Relaxed structures: P63/mmc MoSe2(0001) on R-3 ZnPdF6(0001)

9 cells of MoSe2(0001) on 4 of ZnPdF6(0001), with [1-210] along [1-210]; the film is strained by −2.0% and −2.0% in the plane and +1.4% along its normal. The learned potential PET-MAD placed the film on the substrate, for up to three pairs of terminations. DFT then relaxed up to 6 Å on each side of the interface, with the rest of the substrate held and the rest of the film rigid, and the same atoms of each slab alone.

The interface (96 F, 36 Mo, 16 Pd, 72 Se and 16 Zn atoms), relaxed in r2SCAN+rVV10:
236
Lattice="-9.7287 0 0 4.8644 -8.4253 0 0 0 56" pbc="T T F"
F -3.511 -5.685 6.933
F -5.943 -1.473 6.933
F -0.65 -6.898 6.99
F -5.75 -4.311 7.024
F -0.655 -4.276 7.048
F -3.082 -2.685 6.99
F -8.183 -0.099 7.024
F -3.087 -0.063 7.048
F 3.942 -7.001 7.071
F 1.652 -5.588 7.124
F 1.51 -2.788 7.071
F -0.78 -1.376 7.124
Zn -2.376 -6.986 7.839
Zn -4.808 -2.773 7.839
Pd -5.026 -5.69 8.115
Pd 0.124 -5.559 8.139
Pd -7.458 -1.477 8.115
Pd -2.308 -1.346 8.139
F -4.072 -7.016 9.197
F -1.628 -5.615 9.185
F -4.124 -4.224 9.178
F -6.505 -2.804 9.197
F -4.06 -1.403 9.185
F -6.556 -0.012 9.178
F 0.776 -6.996 9.329
F 0.823 -4.231 9.336
F -1.656 -2.784 9.329
F -1.609 -0.018 9.336
F 3.252 -5.644 9.36
F 0.82 -1.431 9.36
Zn 0.018 -8.401 10.473
Zn -2.415 -4.188 10.473
Zn 2.417 -4.228 10.506
Zn -0.016 -0.015 10.506
F -3.228 -8.367 11.611
F 1.636 -8.367 11.611
F -0.869 -7.038 11.611
F 3.995 -7.038 11.611
F -3.199 -5.659 11.611
F 1.665 -5.659 11.611
F -5.66 -4.154 11.611
F -0.796 -4.154 11.611
F -3.301 -2.825 11.611
F 1.563 -2.825 11.611
F -5.632 -1.446 11.611
F -0.767 -1.446 11.611
Pd -2.432 -7.021 12.73
Pd 2.432 -7.021 12.73
Pd -4.864 -2.808 12.73
Pd 0 -2.808 12.73
F -1.665 -8.383 13.848
F 3.2 -8.383 13.848
F -3.995 -7.005 13.848
F 0.869 -7.005 13.848
F -1.636 -5.676 13.848
F 3.228 -5.676 13.848
F -4.097 -4.17 13.848
F 0.767 -4.17 13.848
F -6.428 -2.792 13.848
F -1.563 -2.792 13.848
F -4.068 -1.463 13.848
F 0.796 -1.463 13.848
Zn -4.864 -5.617 15.004
Zn 0 -5.617 15.004
Zn -7.296 -1.404 15.004
Zn -2.432 -1.404 15.004
F -5.632 -7.063 16.161
F -0.767 -7.063 16.161
F -3.228 -5.558 16.161
F 1.636 -5.558 16.161
F -5.733 -4.229 16.161
F -0.869 -4.229 16.161
F -8.064 -2.851 16.161
F -3.2 -2.851 16.161
F -5.66 -1.345 16.161
F -0.796 -1.345 16.161
F -8.166 -0.017 16.161
F -3.301 -0.017 16.161
Pd -2.432 -4.213 17.279
Pd 2.432 -4.213 17.279
Pd -4.864 0 17.279
Pd 0 0 17.279
F -1.563 -8.409 18.398
F 3.301 -8.409 18.398
F -4.069 -7.08 18.398
F 0.796 -7.08 18.398
F -1.665 -5.575 18.398
F 3.2 -5.575 18.398
F -3.995 -4.196 18.398
F 0.869 -4.196 18.398
F -6.501 -2.867 18.398
F -1.636 -2.867 18.398
F -4.097 -1.362 18.398
F 0.767 -1.362 18.398
Zn -2.449 -7.051 19.549
Zn 2.445 -6.993 19.521
Zn -4.881 -2.84 19.546
Zn 0.012 -2.787 19.522
F 1.614 -8.404 20.749
F 4.028 -7.021 20.708
F 1.647 -5.574 20.661
F -5.622 -4.259 20.685
F 1.601 -2.827 20.707
F -0.792 -1.374 20.667
F -8.113 -0.041 20.665
F -0.744 -6.946 20.795
F -3.255 -5.654 20.843
F -0.81 -4.165 20.803
F -3.191 -2.776 20.809
F -5.719 -1.395 20.763
Pd -7.429 -1.458 21.847
Pd -4.995 -5.686 21.886
Pd 0.179 -5.531 21.914
Pd -2.285 -1.329 21.886
Zn -4.909 -0.015 22.048
Zn -2.459 -4.242 22.096
F 3.19 -5.623 22.901
F 0.802 -1.463 22.936
F -6.65 -0.07 22.941
F -4.262 -6.963 23.045
F 0.878 -7.005 23.012
F -4.178 -4.354 23.028
F 0.938 -4.252 23.026
F -6.596 -2.702 22.968
F -1.604 -2.744 23.047
F -3.864 -1.333 23.044
F -1.512 -0.034 22.96
F -1.372 -5.529 23.106
Se -5.801 -5.953 25.818
Se -2.566 -5.953 25.821
Se 0.687 -5.941 25.83
Se -7.43 -3.149 25.809
Se -4.181 -3.133 25.821
Se -0.926 -3.146 25.827
Se -9.048 -0.326 25.802
Se -5.79 -0.331 25.825
Se -2.563 -0.327 25.823
Mo -4.183 -6.889 27.502
Mo -0.937 -6.881 27.504
Mo 2.307 -6.883 27.506
Mo -5.804 -4.076 27.498
Mo -2.558 -4.077 27.501
Mo 0.689 -4.076 27.511
Mo -7.427 -1.271 27.491
Mo -4.176 -1.268 27.509
Mo -0.935 -1.266 27.496
Se -5.801 -5.947 29.179
Se -2.562 -5.949 29.178
Se 0.684 -5.95 29.185
Se -7.42 -3.135 29.178
Se -4.181 -3.143 29.178
Se -0.939 -3.137 29.179
Se -9.043 -0.336 29.174
Se -5.807 -0.333 29.174
Se -2.554 -0.332 29.181
Se -4.177 -6.887 32.403
Se -0.934 -6.887 32.403
Se 2.309 -6.887 32.403
Se -5.798 -4.078 32.403
Se -2.556 -4.078 32.403
Se 0.687 -4.078 32.403
Se -7.42 -1.27 32.403
Se -4.177 -1.27 32.403
Se -0.934 -1.27 32.403
Mo -5.798 -5.95 34.085
Mo -2.555 -5.95 34.085
Mo 0.688 -5.95 34.085
Mo -7.42 -3.142 34.085
Mo -4.177 -3.142 34.085
Mo -0.934 -3.142 34.085
Mo -9.041 -0.334 34.085
Mo -5.798 -0.334 34.085
Mo -2.555 -0.334 34.085
Se -4.178 -6.887 35.766
Se -0.935 -6.887 35.766
Se 2.308 -6.887 35.766
Se -5.799 -4.079 35.766
Se -2.556 -4.079 35.766
Se 0.687 -4.079 35.766
Se -7.421 -1.27 35.766
Se -4.178 -1.27 35.766
Se -0.935 -1.27 35.766
Se -5.797 -5.952 39.055
Se -2.554 -5.952 39.055
Se 0.689 -5.952 39.055
Se -7.418 -3.143 39.055
Se -4.175 -3.143 39.055
Se -0.932 -3.143 39.055
Se -9.04 -0.335 39.055
Se -5.797 -0.335 39.055
Se -2.554 -0.335 39.055
Mo -4.175 -6.888 40.735
Mo -0.932 -6.888 40.735
Mo 2.311 -6.888 40.735
Mo -5.797 -4.08 40.735
Mo -2.554 -4.08 40.735
Mo 0.689 -4.08 40.735
Mo -7.418 -1.271 40.735
Mo -4.175 -1.271 40.735
Mo -0.932 -1.271 40.735
Se -5.796 -5.951 42.415
Se -2.553 -5.951 42.415
Se 0.69 -5.951 42.415
Se -7.417 -3.142 42.415
Se -4.174 -3.142 42.415
Se -0.931 -3.142 42.415
Se -9.039 -0.334 42.415
Se -5.796 -0.334 42.415
Se -2.553 -0.334 42.415
Se -4.177 -6.88 45.704
Se -0.934 -6.88 45.704
Se 2.309 -6.88 45.704
Se -5.798 -4.071 45.704
Se -2.555 -4.071 45.704
Se 0.688 -4.071 45.704
Se -7.42 -1.263 45.704
Se -4.177 -1.263 45.704
Se -0.934 -1.263 45.704
Mo -5.798 -5.943 47.376
Mo -2.555 -5.943 47.376
Mo 0.687 -5.943 47.376
Mo -7.42 -3.135 47.376
Mo -4.177 -3.135 47.376
Mo -0.934 -3.135 47.376
Mo -9.041 -0.327 47.376
Mo -5.798 -0.327 47.376
Mo -2.555 -0.327 47.376
Se -4.177 -6.879 49.053
Se -0.934 -6.879 49.053
Se 2.308 -6.879 49.053
Se -5.799 -4.07 49.053
Se -2.556 -4.07 49.053
Se 0.687 -4.07 49.053
Se -7.42 -1.262 49.053
Se -4.177 -1.262 49.053
Se -0.934 -1.262 49.053

The strained slab of P63/mmc MoSe2(0001) alone (36 Mo and 72 Se atoms), relaxed in r2SCAN+rVV10:
108
Lattice="-9.7287 0 0 4.8644 -8.4253 0 0 0 38.4" pbc="T T F"
Se -5.813 -5.954 7.562
Se -2.57 -5.954 7.562
Se 0.673 -5.954 7.562
Se -7.434 -3.146 7.562
Se -4.191 -3.146 7.562
Se -0.948 -3.146 7.562
Se -9.056 -0.337 7.562
Se -5.812 -0.337 7.562
Se -2.57 -0.337 7.562
Mo -4.191 -6.891 9.241
Mo -0.948 -6.89 9.241
Mo 2.295 -6.891 9.241
Mo -5.812 -4.082 9.241
Mo -2.569 -4.082 9.241
Mo 0.674 -4.082 9.241
Mo -7.434 -1.274 9.241
Mo -4.191 -1.274 9.241
Mo -0.948 -1.274 9.241
Se -5.812 -5.954 10.921
Se -2.569 -5.954 10.921
Se 0.674 -5.954 10.921
Se -7.434 -3.146 10.921
Se -4.191 -3.146 10.921
Se -0.948 -3.146 10.921
Se -9.055 -0.337 10.921
Se -5.812 -0.337 10.921
Se -2.569 -0.337 10.921
Se -4.195 -6.893 14.193
Se -0.952 -6.893 14.193
Se 2.291 -6.893 14.193
Se -5.816 -4.085 14.193
Se -2.574 -4.085 14.193
Se 0.669 -4.085 14.193
Se -7.438 -1.276 14.193
Se -4.195 -1.276 14.193
Se -0.952 -1.276 14.193
Mo -5.816 -5.957 15.874
Mo -2.574 -5.957 15.874
Mo 0.669 -5.957 15.874
Mo -7.438 -3.148 15.874
Mo -4.195 -3.148 15.874
Mo -0.952 -3.148 15.874
Mo -9.059 -0.34 15.874
Mo -5.816 -0.34 15.874
Mo -2.574 -0.34 15.874
Se -4.196 -6.894 17.556
Se -0.953 -6.894 17.556
Se 2.29 -6.894 17.556
Se -5.817 -4.085 17.556
Se -2.574 -4.085 17.556
Se 0.669 -4.085 17.556
Se -7.439 -1.277 17.556
Se -4.196 -1.277 17.556
Se -0.953 -1.277 17.556
Se -5.815 -5.958 20.844
Se -2.572 -5.958 20.844
Se 0.671 -5.958 20.844
Se -7.436 -3.15 20.844
Se -4.193 -3.15 20.844
Se -0.95 -3.15 20.844
Se -9.058 -0.341 20.844
Se -5.815 -0.341 20.844
Se -2.572 -0.341 20.844
Mo -4.193 -6.894 22.524
Mo -0.95 -6.894 22.524
Mo 2.292 -6.894 22.524
Mo -5.815 -4.086 22.524
Mo -2.572 -4.086 22.524
Mo 0.671 -4.086 22.524
Mo -7.436 -1.278 22.524
Mo -4.193 -1.278 22.524
Mo -0.95 -1.278 22.524
Se -5.814 -5.957 24.204
Se -2.571 -5.957 24.204
Se 0.672 -5.957 24.204
Se -7.435 -3.149 24.204
Se -4.192 -3.149 24.204
Se -0.949 -3.149 24.204
Se -9.057 -0.34 24.204
Se -5.814 -0.34 24.204
Se -2.571 -0.34 24.204
Se -4.195 -6.886 27.494
Se -0.952 -6.886 27.494
Se 2.291 -6.886 27.494
Se -5.816 -4.078 27.494
Se -2.573 -4.078 27.494
Se 0.67 -4.078 27.494
Se -7.438 -1.269 27.494
Se -4.195 -1.269 27.494
Se -0.952 -1.269 27.494
Mo -5.816 -5.95 29.165
Mo -2.574 -5.95 29.165
Mo 0.669 -5.95 29.165
Mo -7.438 -3.141 29.165
Mo -4.195 -3.141 29.165
Mo -0.952 -3.141 29.165
Mo -9.059 -0.333 29.165
Mo -5.816 -0.333 29.165
Mo -2.574 -0.333 29.165
Se -4.195 -6.885 30.843
Se -0.953 -6.885 30.843
Se 2.29 -6.885 30.843
Se -5.817 -4.077 30.843
Se -2.574 -4.077 30.843
Se 0.669 -4.077 30.843
Se -7.438 -1.268 30.843
Se -4.195 -1.268 30.843
Se -0.953 -1.268 30.843
